Relaxed structures from a DFT study of Ga on Ge's site at the Lomer edge dislocation in Ge (Fd-3m)

They can include metastable forms and reference structures, such as a clean host or a free molecule. Learned potentials proposed many of the starting structures, and made any amorphous part.

The defect in the dipole's cell (GaGe559, charge -1), relaxed in r2SCAN:
560
Lattice="19.962 -20.1924 -2.0262 19.9653 20.1924 1.9898 0 0 16.0607" pbc="T T T"
Ge 20.039 -18.034 -0.019
Ge 22.145 -16.591 -0.022
Ge 18.16 -16.55 -0.02
Ge 20.484 -12.271 -0.019
Ge 24.497 -12.272 -0.024
Ge 16.581 -12.212 -0.017
Ge 12.662 -12.08 -0.011
Ge 10.644 -10.763 -0.008
Ge 14.662 -10.757 -0.009
Ge 18.553 -10.794 -0.016
Ge 22.494 -10.822 -0.022
Ge 26.566 -10.849 -0.026
Ge 8.646 -6.773 -0.009
Ge 12.642 -6.771 -0.013
Ge 16.518 -6.607 -0.016
Ge 20.393 -6.491 -0.02
Ge 24.426 -6.453 -0.024
Ge 28.558 -6.307 -0.027
Ge 32.659 -6.307 -0.029
Ge 10.643 -5.474 -0.01
Ge 6.783 -5.264 -0.008
Ge 14.505 -5.264 -0.013
Ge 18.354 -5.055 -0.018
Ge 22.334 -5.033 -0.021
Ge 26.398 -4.956 -0.025
Ge 34.818 -4.957 -0.032
Ge 30.608 -4.774 -0.029
Ge 9.397 -1.309 -0.01
Ge 11.891 -1.309 -0.011
Ge 5.633 -0.821 -0.005
Ge 15.655 -0.82 -0.016
Ge 1.6 -0.744 -0.003
Ge 19.69 -0.744 -0.018
Ge 23.733 -0.69 -0.021
Ge 37.485 -0.689 -0.036
Ge 27.84 -0.555 -0.015
Ge 33.38 -0.553 -0.024
Ge 19.677 -19.443 1.989
Ge 22.328 -15.157 1.986
Ge 18.347 -15.132 1.989
Ge 20.386 -13.7 1.987
Ge 24.419 -13.739 1.983
Ge 16.51 -13.581 1.992
Ge 10.644 -9.425 1.998
Ge 14.664 -9.418 1.996
Ge 18.556 -9.398 1.991
Ge 22.497 -9.37 1.985
Ge 26.568 -9.344 1.982
Ge 30.608 -9.335 1.979
Ge 8.631 -8.101 2
Ge 12.656 -8.1 1.996
Ge 16.587 -7.973 1.994
Ge 20.485 -7.919 1.989
Ge 24.498 -7.92 1.984
Ge 28.581 -7.827 1.981
Ge 10.644 -4.172 1.997
Ge 6.869 -3.902 1.999
Ge 14.421 -3.901 1.995
Ge 18.174 -3.637 1.989
Ge 22.156 -3.599 1.986
Ge 26.269 -3.499 1.986
Ge 34.949 -3.498 1.979
Ge 30.609 -3.243 1.983
Ge 8.871 -2.597 1.997
Ge 12.416 -2.598 1.996
Ge 5.189 -2.218 2.002
Ge 16.098 -2.217 1.991
Ge 20.05 -2.152 1.989
Ge 24.072 -2.111 1.986
Ge 37.144 -2.11 1.971
Ge 28.238 -1.977 1.985
Ge 32.978 -1.976 1.976
Ge 8.271 1.971 2
Ge 13.018 1.971 1.993
Ge 4.1 2.113 2.004
Ge 17.19 2.114 1.99
Ge 21.214 2.158 1.986
Ge 25.168 2.221 1.982
Ge 36.051 2.223 1.971
Ge 28.849 2.606 1.973
Ge 32.37 2.603 1.973
Ge 10.643 3.239 1.997
Ge 6.299 3.496 2.001
Ge 14.989 3.495 1.994
Ge 19.106 3.601 1.99
Ge 23.092 3.642 1.986
Ge 26.844 3.908 1.977
Ge 34.373 3.908 1.972
Ge 30.61 4.196 1.98
Ge 8.619 7.827 1.999
Ge 12.672 7.827 1.996
Ge 16.756 7.92 1.993
Ge 20.77 7.921 1.988
Ge 24.672 7.981 1.982
Ge 28.592 8.111 1.983
Ge 10.645 9.335 1.998
Ge 14.685 9.344 1.995
Ge 18.758 9.37 1.992
Ge 22.699 9.4 1.985
Ge 26.591 9.433 1.988
Ge 24.736 13.585 1.982
Ge 16.829 13.739 1.993
Ge 20.86 13.701 1.989
Ge 22.898 15.136 1.986
Ge 18.919 15.159 1.99
Ge 20.04 -18.035 3.997
Ge 22.146 -16.591 3.994
Ge 18.162 -16.549 3.997
Ge 20.483 -12.272 3.996
Ge 24.496 -12.272 3.991
Ge 16.581 -12.211 4
Ge 12.658 -12.085 4.003
Ge 10.644 -10.761 4.005
Ge 14.659 -10.76 4.001
Ge 18.554 -10.793 3.999
Ge 22.493 -10.823 3.992
Ge 26.566 -10.849 3.989
Ge 8.646 -6.77 4.007
Ge 12.642 -6.768 4.003
Ge 16.521 -6.601 4
Ge 20.393 -6.491 3.996
Ge 24.424 -6.456 3.993
Ge 28.557 -6.309 3.989
Ge 32.66 -6.31 3.987
Ge 10.643 -5.472 4.005
Ge 6.782 -5.262 4.007
Ge 14.506 -5.262 4.003
Ge 18.357 -5.052 3.997
Ge 22.334 -5.034 3.994
Ge 26.396 -4.961 3.992
Ge 34.819 -4.96 3.985
Ge 30.608 -4.778 3.988
Ge 9.398 -1.309 4.005
Ge 11.891 -1.31 4.004
Ge 5.632 -0.821 4.011
Ge 15.655 -0.82 3.999
Ge 1.599 -0.745 4.013
Ge 19.69 -0.744 3.997
Ge 23.732 -0.693 3.994
Ge 37.486 -0.691 3.979
Ge 27.836 -0.555 3.99
Ge 33.382 -0.555 3.981
Ge 7.862 0.555 4.008
Ge 13.425 0.556 4.001
Ge 3.756 0.695 4.012
Ge 17.531 0.696 3.997
Ge 21.575 0.749 3.994
Ge 25.608 0.824 3.991
Ge 35.61 0.825 3.979
Ge 29.363 1.317 3.982
Ge 31.854 1.317 3.983
Ge 10.645 4.775 4.005
Ge 6.432 4.958 4.008
Ge 14.858 4.958 4.001
Ge 18.925 5.036 3.997
Ge 22.907 5.059 3.993
Ge 26.754 5.267 3.987
Ge 34.464 5.266 3.982
Ge 30.61 5.474 3.993
Ge 8.591 6.307 4.006
Ge 12.697 6.307 4.004
Ge 16.831 6.452 4
Ge 20.867 6.493 3.996
Ge 24.742 6.611 3.99
Ge 28.615 6.778 3.989
Ge 32.603 6.779 3.985
Ge 14.686 10.848 4.003
Ge 18.757 10.822 3.999
Ge 22.697 10.796 3.992
Ge 26.59 10.772 3.993
Ge 24.666 12.218 3.993
Ge 16.755 12.272 4.001
Ge 20.766 12.273 3.996
Ge 12.672 12.365 4.004
Ge 19.098 16.594 3.998
Ge 23.08 16.554 3.994
Ge 21.203 18.039 3.994
Ge 19.677 -19.443 6.005
Ge 22.328 -15.157 6.002
Ge 18.347 -15.132 6.006
Ge 20.386 -13.699 6.003
Ge 24.419 -13.739 5.998
Ge 16.51 -13.581 6.009
Ge 10.644 -9.425 6.013
Ge 14.665 -9.417 6.006
Ge 18.556 -9.398 6.007
Ge 22.495 -9.372 6.001
Ge 26.568 -9.345 5.997
Ge 30.608 -9.337 5.994
Ge 8.631 -8.101 6.013
Ge 12.656 -8.1 6.01
Ge 16.588 -7.973 6.006
Ge 20.485 -7.92 6.004
Ge 24.496 -7.923 5.999
Ge 28.581 -7.829 5.996
Ge 10.644 -4.172 6.013
Ge 6.869 -3.902 6.015
Ge 14.421 -3.901 6.011
Ge 18.174 -3.637 6.006
Ge 22.156 -3.599 6.002
Ge 26.27 -3.496 5.998
Ge 34.948 -3.496 5.991
Ge 30.609 -3.24 5.995
Ge 8.871 -2.597 6.013
Ge 12.416 -2.598 6.012
Ge 5.19 -2.218 6.018
Ge 16.098 -2.216 6.007
Ge 20.05 -2.152 6.005
Ge 24.072 -2.111 6.002
Ge 37.144 -2.11 5.987
Ge 28.239 -1.969 5.999
Ge 32.977 -1.968 5.991
Ge 8.271 1.971 6.016
Ge 13.018 1.971 6.009
Ge 4.1 2.113 6.02
Ge 17.19 2.114 6.005
Ge 21.213 2.157 6.002
Ge 25.165 2.22 6
Ge 36.053 2.221 5.989
Ge 28.84 2.6 5.994
Ge 32.378 2.598 5.994
Ge 10.643 3.239 6.013
Ge 6.299 3.496 6.016
Ge 14.989 3.495 6.01
Ge 19.106 3.602 6.006
Ge 23.09 3.643 6.003
Ge 26.84 3.909 5.997
Ge 34.377 3.909 5.992
Ge 30.61 4.178 5.995
Ge 8.619 7.826 6.014
Ge 12.672 7.826 6.011
Ge 16.757 7.92 6.008
Ge 20.771 7.92 6.003
Ge 24.672 7.982 5.999
Ge 28.597 8.106 5.997
Ge 10.645 9.334 6.013
Ge 14.686 9.343 6.01
Ge 18.759 9.368 6.006
Ge 22.699 9.401 6
Ge 26.594 9.43 5.998
Ge 24.733 13.59 5.999
Ge 16.83 13.737 6.01
Ge 20.86 13.701 6.004
Ge 22.896 15.139 6.002
Ge 18.918 15.159 6.005
Ge 20.039 -18.034 8.013
Ge 22.146 -16.591 8.009
Ge 18.161 -16.549 8.014
Ge 20.483 -12.272 8.012
Ge 24.497 -12.272 8.007
Ge 16.58 -12.211 8.018
Ge 12.664 -12.079 8.016
Ge 10.644 -10.763 8.018
Ge 14.662 -10.756 8.011
Ge 18.553 -10.794 8.014
Ge 22.493 -10.823 8.008
Ge 26.566 -10.849 8.005
Ge 8.647 -6.773 8.023
Ge 12.642 -6.771 8.019
Ge 16.518 -6.607 8.017
Ge 20.393 -6.492 8.011
Ge 24.424 -6.455 8.005
Ge 28.557 -6.31 8.002
Ge 32.66 -6.31 8
Ge 10.643 -5.474 8.02
Ge 6.783 -5.264 8.022
Ge 14.505 -5.264 8.018
Ge 18.354 -5.056 8.013
Ge 22.333 -5.034 8.009
Ge 26.396 -4.961 8.004
Ge 34.819 -4.961 7.997
Ge 30.608 -4.778 8.001
Ge 9.398 -1.309 8.021
Ge 11.891 -1.309 8.02
Ge 5.633 -0.821 8.026
Ge 15.655 -0.82 8.015
Ge 1.6 -0.744 8.028
Ge 19.69 -0.744 8.013
Ge 23.732 -0.693 8.01
Ge 37.486 -0.691 7.995
Ge 27.836 -0.555 8.009
Ge 33.382 -0.554 8
Ge 7.862 0.556 8.024
Ge 13.425 0.556 8.017
Ge 3.757 0.695 8.028
Ge 17.531 0.696 8.013
Ge 21.574 0.749 8.011
Ge 25.608 0.824 8.01
Ge 35.611 0.825 7.998
Ge 29.363 1.317 8.006
Ge 31.854 1.317 8.005
Ge 10.645 4.775 8.021
Ge 6.432 4.958 8.024
Ge 14.858 4.958 8.017
Ge 18.925 5.036 8.013
Ge 22.907 5.059 8.011
Ge 26.754 5.267 8.007
Ge 34.464 5.267 8.003
Ge 30.611 5.473 7.999
Ge 8.591 6.307 8.022
Ge 12.697 6.307 8.019
Ge 16.831 6.453 8.016
Ge 20.867 6.493 8.012
Ge 24.742 6.611 8.007
Ge 28.616 6.777 8.005
Ge 32.603 6.779 8
Ge 14.686 10.847 8.018
Ge 18.758 10.82 8.014
Ge 22.697 10.795 8.008
Ge 26.59 10.773 8.003
Ge 24.666 12.218 8.004
Ge 16.756 12.269 8.016
Ge 20.767 12.272 8.011
Ge 12.672 12.363 8.019
Ge 19.098 16.594 8.013
Ge 23.08 16.554 8.011
Ge 21.203 18.04 8.011
Ge 19.678 -19.443 10.021
Ge 22.328 -15.156 10.017
Ge 18.346 -15.131 10.022
Ge 20.386 -13.699 10.018
Ge 24.42 -13.739 10.014
Ge 16.504 -13.586 10.024
Ge 10.644 -9.431 10.029
Ge 14.66 -9.426 10.025
Ge 18.555 -9.399 10.022
Ge 22.496 -9.37 10.016
Ge 26.568 -9.344 10.012
Ge 30.608 -9.336 10.01
Ge 8.632 -8.105 10.029
Ge 12.654 -8.104 10.026
Ge 16.583 -7.979 10.024
Ge 20.484 -7.92 10.019
Ge 24.497 -7.921 10.014
Ge 28.581 -7.827 10.011
Ge 10.644 -4.173 10.028
Ge 6.869 -3.903 10.03
Ge 14.42 -3.902 10.026
Ge 18.173 -3.638 10.02
Ge 22.156 -3.599 10.017
Ge 26.269 -3.498 10.01
Ge 34.949 -3.498 10.003
Ge 30.609 -3.242 10.007
Ge 8.872 -2.598 10.028
Ge 12.416 -2.599 10.027
Ge 5.19 -2.219 10.033
Ge 16.098 -2.218 10.022
Ge 20.05 -2.153 10.02
Ge 24.072 -2.111 10.018
Ge 37.145 -2.111 10.003
Ge 28.238 -1.976 10.014
Ge 32.978 -1.976 10.005
Ge 8.271 1.971 10.032
Ge 13.018 1.971 10.025
Ge 4.1 2.113 10.036
Ge 17.19 2.114 10.021
Ge 21.214 2.158 10.019
Ge 25.168 2.221 10.018
Ge 36.051 2.223 10.007
Ge 28.848 2.607 10.015
Ge 32.371 2.603 10.015
Ge 10.643 3.239 10.029
Ge 6.299 3.496 10.032
Ge 14.989 3.495 10.025
Ge 19.106 3.602 10.021
Ge 23.092 3.642 10.019
Ge 26.843 3.908 10.017
Ge 34.373 3.908 10.013
Ge 30.61 4.195 10.012
Ge 8.619 7.826 10.03
Ge 12.672 7.826 10.027
Ge 16.757 7.92 10.024
Ge 20.771 7.92 10.019
Ge 24.672 7.981 10.016
Ge 28.592 8.11 10.011
Ge 10.645 9.334 10.028
Ge 14.686 9.343 10.026
Ge 18.759 9.368 10.022
Ge 22.7 9.399 10.016
Ge 26.592 9.433 10.008
Ge 24.736 13.585 10.014
Ge 16.83 13.736 10.022
Ge 20.861 13.7 10.019
Ge 22.899 15.135 10.017
Ge 18.919 15.158 10.02
Ge 20.045 -18.033 12.027
Ge 18.167 -16.551 12.027
Ge 22.15 -16.591 12.024
Ge 20.482 -12.272 12.027
Ge 24.496 -12.272 12.022
Ge 16.578 -12.213 12.031
Ge 12.653 -12.102 12.032
Ge 10.644 -10.77 12.035
Ge 14.65 -10.77 12.031
Ge 18.551 -10.795 12.029
Ge 22.493 -10.823 12.023
Ge 26.566 -10.849 12.02
Ge 8.647 -6.774 12.037
Ge 12.641 -6.773 12.033
Ge 16.518 -6.607 12.031
Ge 20.393 -6.491 12.026
Ge 24.426 -6.453 12.022
Ge 28.558 -6.307 12.018
Ge 32.66 -6.308 12.016
Ge 10.643 -5.475 12.035
Ge 6.783 -5.265 12.037
Ge 14.505 -5.265 12.033
Ge 18.354 -5.056 12.028
Ge 22.334 -5.034 12.025
Ge 26.398 -4.957 12.021
Ge 34.818 -4.957 12.014
Ge 30.608 -4.774 12.018
Ge 9.398 -1.309 12.036
Ge 11.891 -1.309 12.035
Ge 5.633 -0.821 12.041
Ge 15.655 -0.82 12.029
Ge 1.6 -0.745 12.043
Ge 19.689 -0.744 12.028
Ge 23.733 -0.69 12.025
Ge 37.486 -0.689 12.009
Ge 27.839 -0.553 12.015
Ge 33.38 -0.554 12.007
Ge 7.861 0.555 12.04
Ge 13.426 0.556 12.033
Ge 3.757 0.695 12.043
Ge 17.531 0.696 12.028
Ge 21.574 0.749 12.026
Ge 25.612 0.824 12.027
Ge 35.608 0.824 12.014
Ge 29.36 1.316 12.025
Ge 31.856 1.314 12.024
Ge 10.645 4.775 12.037
Ge 6.433 4.958 12.04
Ge 14.858 4.958 12.033
Ge 18.925 5.036 12.028
Ge 22.908 5.06 12.027
Ge 26.764 5.268 12.027
Ge 34.454 5.269 12.022
Ge 30.611 5.453 12.035
Ge 8.592 6.307 12.037
Ge 12.697 6.306 12.034
Ge 16.831 6.453 12.031
Ge 20.867 6.492 12.027
Ge 24.748 6.607 12.022
Ge 28.633 6.773 12.007
Ge 32.586 6.776 12.001
Ge 14.686 10.847 12.033
Ge 18.758 10.821 12.03
Ge 22.698 10.794 12.023
Ge 26.594 10.764 12.022
Ge 24.671 12.213 12.022
Ge 16.755 12.271 12.031
Ge 20.768 12.272 12.026
Ge 12.672 12.365 12.035
Ge 19.098 16.593 12.028
Ge 23.081 16.553 12.025
Ge 21.204 18.038 12.026
Ge 19.678 -19.443 14.033
Ge 22.328 -15.157 14.032
Ge 18.347 -15.131 14.034
Ge 20.386 -13.699 14.033
Ge 24.42 -13.739 14.029
Ge 16.504 -13.586 14.038
Ge 10.644 -9.431 14.042
Ge 14.66 -9.426 14.038
Ge 18.555 -9.399 14.037
Ge 22.496 -9.37 14.031
Ge 26.568 -9.344 14.027
Ge 30.608 -9.335 14.025
Ge 8.632 -8.105 14.045
Ge 12.654 -8.104 14.041
Ge 16.583 -7.979 14.038
Ge 20.484 -7.92 14.034
Ge 24.497 -7.92 14.029
Ge 28.581 -7.827 14.026
Ge 10.644 -4.173 14.043
Ge 6.869 -3.903 14.044
Ge 14.42 -3.902 14.04
Ge 18.173 -3.638 14.035
Ge 22.157 -3.598 14.032
Ge 26.273 -3.492 14.028
Ge 34.946 -3.493 14.022
Ge 30.61 -3.235 14.025
Ge 8.872 -2.597 14.043
Ge 12.416 -2.599 14.042
Ge 5.19 -2.219 14.048
Ge 16.098 -2.217 14.037
Ge 20.05 -2.153 14.035
Ge 24.072 -2.11 14.033
Ge 37.144 -2.109 14.017
Ge 28.239 -1.962 14.029
Ge 32.979 -1.963 14.022
Ge 8.272 1.972 14.046
Ge 13.017 1.972 14.039
Ge 17.187 2.115 14.036
Ge 21.208 2.159 14.033
Ge 25.165 2.227 14.031
Ge 36.055 2.227 14.019
Ge 28.86 2.609 14.024
Ge 32.359 2.602 14.023
Ge 10.644 3.236 14.043
Ge 6.3 3.495 14.046
Ge 14.988 3.495 14.04
Ge 19.102 3.601 14.036
Ge 23.085 3.64 14.033
Ge 26.855 3.893 14.027
Ge 34.361 3.891 14.022
Ga 30.611 4.186 14.03
Ge 8.619 7.827 14.045
Ge 12.672 7.826 14.042
Ge 16.757 7.92 14.039
Ge 20.771 7.92 14.034
Ge 24.674 7.98 14.029
Ge 28.601 8.09 14.026
Ge 10.645 9.334 14.043
Ge 14.686 9.343 14.041
Ge 18.759 9.369 14.037
Ge 22.701 9.398 14.031
Ge 26.602 9.421 14.029
Ge 24.736 13.585 14.029
Ge 16.829 13.739 14.039
Ge 20.86 13.701 14.034
Ge 22.899 15.135 14.032
Ge 18.919 15.159 14.036
Ge 4.103 2.114 14.05
Ge 13.426 0.556 16.046
Ge 17.531 0.696 16.042
Ge 21.574 0.75 16.039
Ge 25.613 0.823 16.036
Ge 35.607 0.824 16.024
Ge 29.36 1.316 16.023
Ge 31.856 1.314 16.023
Ge 10.645 4.774 16.05
Ge 14.857 4.958 16.047
Ge 18.925 5.036 16.043
Ge 22.906 5.06 16.038
Ge 26.763 5.268 16.028
Ge 34.454 5.268 16.023
Ge 30.609 5.456 16.021
Ge 12.697 6.307 16.05
Ge 16.831 6.453 16.047
Ge 20.866 6.493 16.043
Ge 24.747 6.607 16.035
Ge 28.632 6.774 16.047
Ge 32.586 6.775 16.043
Ge 14.686 10.848 16.048
Ge 18.758 10.822 16.045
Ge 22.698 10.794 16.038
Ge 26.594 10.765 16.035
Ge 24.67 12.213 16.036
Ge 16.755 12.271 16.046
Ge 20.767 12.273 16.041
Ge 12.671 12.365 16.05
Ge 19.098 16.594 16.043
Ge 23.081 16.553 16.04
Ge 21.203 18.039 16.04
Ge 7.861 0.556 16.053
Ge 3.757 0.695 16.057
Ge 6.433 4.958 16.054
Ge 8.592 6.307 16.052
